Relaxed crystal structures

LiAg4F5 (P3m1), relaxed in r2SCAN:
{"group": "P3m1", "cell": {"a": 3.126, "c": 15.975}, "sites": [["F", "1a", 0, 0, 0], ["F", "1b", "1/3", "2/3", 0.2061], ["F", "1c", "2/3", "1/3", 0.4149], ["F", "1a", 0, 0, 0.6251], ["F", "1b", "1/3", "2/3", 0.84], ["Li", "1a", 0, 0, 0.892], ["Ag", "1c", "2/3", "1/3", 0.098], ["Ag", "1a", 0, 0, 0.3069], ["Ag", "1b", "1/3", "2/3", 0.516], ["Ag", "1c", "2/3", "1/3", 0.7249]]}

BaAgTeF (P4/nmm), relaxed in r2SCAN:
{"group": "P4/nmm", "origin": 2, "cell": {"a": 4.547, "c": 9.706}, "sites": [["Ag", "2a", 0.75, 0.25, 0], ["Ba", "2c", 0.25, 0.25, 0.3545], ["Te", "2c", 0.25, 0.25, 0.8146], ["F", "2b", 0.75, 0.25, 0.5]]}
